Relaxed structures: In0.0625Al0.5625Ga0.375N/In0.125Ga0.875N on GaN(0001)

Each layer is strained to the substrate's lattice, and an alloy is one quasirandom cell.

A superlattice of the two layers (Al15Ga28In5N48), relaxed in r2SCAN:
96
Lattice="6.364 0 0 -3.182 5.5114 0 0 0 31.142" pbc="T T T"
N 1.597 0.899 0.693
N 4.766 0.902 0.698
N 3.184 3.673 0.668
N -0.003 3.672 0.853
Al 0.002 1.815 1.289
Al 3.179 1.832 1.258
Al -1.604 4.59 1.316
Al 1.604 4.587 1.303
N 3.148 1.818 3.146
N 0.035 1.838 3.177
N -1.572 4.61 3.205
N 1.575 4.571 3.176
Al 1.591 0.92 3.781
Ga 4.774 0.917 3.787
Al 0.005 3.664 3.756
Ga 3.179 3.662 3.823
N 1.625 0.948 5.666
N 4.745 0.903 5.729
N 0.042 3.682 5.652
N 3.147 3.649 5.784
Ga 0.005 1.84 6.327
Al 3.184 1.81 6.321
Ga -1.561 4.605 6.29
Al 1.568 4.603 6.309
N 3.219 1.708 8.198
N -1.486 4.653 8.217
N 1.495 4.691 8.189
N -0.032 1.82 8.298
Ga 1.605 0.922 8.909
Al 4.761 0.911 8.892
Ga 0.011 3.687 8.909
In 3.177 3.675 8.899
N 4.774 0.921 10.822
N 1.595 0.922 10.882
N 0.003 3.681 10.881
N 3.186 3.681 11.022
Al -0.001 1.841 11.451
Al 3.188 1.83 11.467
Al -1.578 4.603 11.486
Al 1.584 4.606 11.473
N 3.151 1.818 13.339
N 1.554 4.583 13.35
N 0.033 1.864 13.367
N -1.553 4.619 13.369
Al 1.606 0.918 13.955
Ga 4.758 0.921 13.972
Al 0 3.695 13.969
Ga 3.182 3.674 13.969
N 1.688 0.88 15.828
N 4.678 0.88 15.898
N 3.181 3.67 15.938
N 0.001 3.785 15.854
Ga -1.592 4.616 16.547
In 0.012 1.838 16.611
Ga 3.173 1.831 16.591
Ga 1.592 4.607 16.563
N -1.683 4.658 18.506
N 1.676 4.652 18.517
N 3.176 1.834 18.59
N -0.001 1.741 18.712
Ga 3.181 3.688 19.218
Ga 1.597 0.906 19.285
Ga 4.761 0.906 19.279
In -0.007 3.716 19.323
N 3.181 3.676 21.208
N 1.594 0.904 21.257
N 4.765 0.904 21.254
N -0.002 3.672 21.435
Ga -0.003 1.809 21.935
Ga 3.18 1.841 21.883
Ga -1.617 4.591 21.942
Ga 1.614 4.592 21.939
N 3.18 1.848 23.84
N -0.002 1.826 23.904
N -1.612 4.591 23.887
N 1.608 4.591 23.885
Ga 1.61 0.916 24.507
Ga 4.75 0.915 24.507
Ga -0.002 3.688 24.5
Ga 3.18 3.663 24.54
N 1.692 0.874 26.44
N 4.667 0.873 26.44
N 3.18 3.661 26.505
N -0.002 3.781 26.455
Ga -1.599 4.606 27.127
Ga 1.595 4.606 27.13
In -0.002 1.824 27.178
Ga 3.18 1.828 27.174
N -1.689 4.653 29.082
N 1.685 4.652 29.087
N 3.181 1.833 29.17
N -0.002 1.734 29.283
Ga 3.182 3.684 29.809
Ga 1.598 0.9 29.86
Ga 4.763 0.902 29.863
In -0.004 3.714 29.875

A superlattice of the two layers (Al13Ga31In4N48), relaxed in r2SCAN:
96
Lattice="6.364 0 0 -3.182 5.5114 0 0 0 31.142" pbc="T T T"
N 3.147 1.815 0.624
N 0.034 1.837 0.66
N -1.571 4.607 0.688
N 1.573 4.568 0.655
Al 0.004 3.661 1.233
Al 1.59 0.918 1.253
Ga 4.773 0.915 1.258
Ga 3.178 3.659 1.291
N 1.625 0.946 3.14
N 0.042 3.68 3.128
N 4.745 0.9 3.204
N 3.147 3.646 3.257
Ga 0.005 1.836 3.805
Al 3.184 1.809 3.797
Ga -1.563 4.602 3.767
Al 1.57 4.6 3.787
N 3.219 1.706 5.675
N -1.488 4.649 5.694
N 1.497 4.687 5.668
N -0.032 1.817 5.778
Ga 1.606 0.918 6.388
Al 4.76 0.908 6.37
Ga 0.01 3.685 6.388
In 3.178 3.672 6.387
N 4.773 0.916 8.3
N 1.595 0.917 8.361
N 0.003 3.678 8.362
N 3.187 3.677 8.513
Al -0.002 1.836 8.925
Al 3.188 1.822 8.952
Al -1.575 4.6 8.978
Al 1.581 4.604 8.96
N 3.151 1.804 10.825
N 0.031 1.857 10.834
N 1.546 4.582 10.838
N -1.548 4.616 10.868
Al 1.594 0.923 11.447
Ga 3.178 3.667 11.442
Ga 4.769 0.921 11.466
Al 0.001 3.673 11.462
N 1.631 0.948 13.335
N 4.734 0.906 13.412
N 3.147 3.647 13.399
N 0.037 3.692 13.362
Ga 0.007 1.825 13.982
Al 3.177 1.838 13.999
Ga -1.601 4.607 13.972
Al 1.603 4.599 13.977
N 0.002 1.734 15.913
N 3.178 1.837 15.915
N 1.68 4.646 15.852
N -1.681 4.65 15.905
Ga 1.588 0.92 16.599
Ga 4.775 0.912 16.58
In 0.006 3.682 16.64
Ga 3.174 3.682 16.575
N 1.586 0.92 18.575
N 4.773 0.917 18.564
N 3.177 3.678 18.551
N -0.001 3.675 18.753
Ga 3.181 1.843 19.208
Ga -0.004 1.818 19.274
Ga -1.617 4.601 19.257
Ga 1.611 4.602 19.261
N -0.003 1.832 21.239
N 3.181 1.85 21.168
N -1.611 4.597 21.207
N 1.606 4.598 21.21
Ga 1.611 0.919 21.837
Ga 4.749 0.919 21.841
Ga -0.002 3.696 21.829
Ga 3.18 3.669 21.866
N 1.692 0.877 23.771
N 4.669 0.877 23.774
N 3.18 3.666 23.834
N -0.002 3.787 23.785
In -0.001 1.831 24.51
Ga 3.18 1.831 24.505
Ga -1.598 4.609 24.462
Ga 1.594 4.609 24.465
N -1.685 4.652 26.418
N 1.681 4.652 26.423
N 3.18 1.834 26.502
N -0.002 1.738 26.616
Ga 3.182 3.686 27.135
Ga 1.597 0.902 27.19
Ga 4.763 0.904 27.192
In -0.004 3.713 27.227
N 3.184 3.671 29.132
N 1.597 0.897 29.161
N 4.765 0.901 29.166
N -0.004 3.67 29.339
Ga 0.002 1.805 29.838
Ga 3.179 1.833 29.802
Ga -1.613 4.59 29.867
Ga 1.611 4.588 29.851
